Relaxed crystal structures

Lu2CdTe4 (Fd-3m), relaxed in r2SCAN+rVV10:
{"group": "Fd-3m", "origin": 2, "cell": {"a": 12.358}, "sites": [["Lu", "16c", 0, 0, 0], ["Cd", "8b", 0.375, 0.375, 0.375], ["Te", "32e", 0.2436, 0.2436, 0.2436]]}

Lu2SnTe4 (Fd-3m), relaxed in r2SCAN+rVV10:
{"group": "Fd-3m", "origin": 2, "cell": {"a": 12.662}, "sites": [["Lu", "16c", 0, 0, 0], ["Sn", "8b", 0.375, 0.375, 0.375], ["Te", "32e", 0.2382, 0.2382, 0.2382]]}

Ac2CdSe4 (Fd-3m), relaxed in r2SCAN+rVV10:
{"group": "Fd-3m", "origin": 2, "cell": {"a": 12.449}, "sites": [["Ac", "16c", 0, 0, 0], ["Cd", "8b", 0.375, 0.375, 0.375], ["Se", "32e", 0.249, 0.249, 0.249]]}

Lu2GeTe4 (Fd-3m), relaxed in r2SCAN+rVV10:
{"group": "Fd-3m", "origin": 2, "cell": {"a": 12.399}, "sites": [["Lu", "16c", 0, 0, 0], ["Ge", "8b", 0.375, 0.375, 0.375], ["Te", "32e", 0.2428, 0.2428, 0.2428]]}

CdIr2Te4 (Fd-3m), relaxed in r2SCAN+rVV10:
{"group": "Fd-3m", "origin": 2, "cell": {"a": 11.405}, "sites": [["Ir", "16c", 0, 0, 0], ["Cd", "8b", 0.375, 0.375, 0.375], ["Te", "32e", 0.2325, 0.2325, 0.2325]]}

HgPt2Te4 (Fd-3m), relaxed in r2SCAN+rVV10:
{"group": "Fd-3m", "origin": 2, "cell": {"a": 11.6}, "sites": [["Pt", "16c", 0, 0, 0], ["Hg", "8b", 0.375, 0.375, 0.375], ["Te", "32e", 0.2331, 0.2331, 0.2331]]}

SnIr2Te4 (Fd-3m), relaxed in r2SCAN+rVV10:
{"group": "Fd-3m", "origin": 2, "cell": {"a": 11.588}, "sites": [["Ir", "16c", 0, 0, 0], ["Sn", "8b", 0.375, 0.375, 0.375], ["Te", "32e", 0.2294, 0.2294, 0.2294]]}
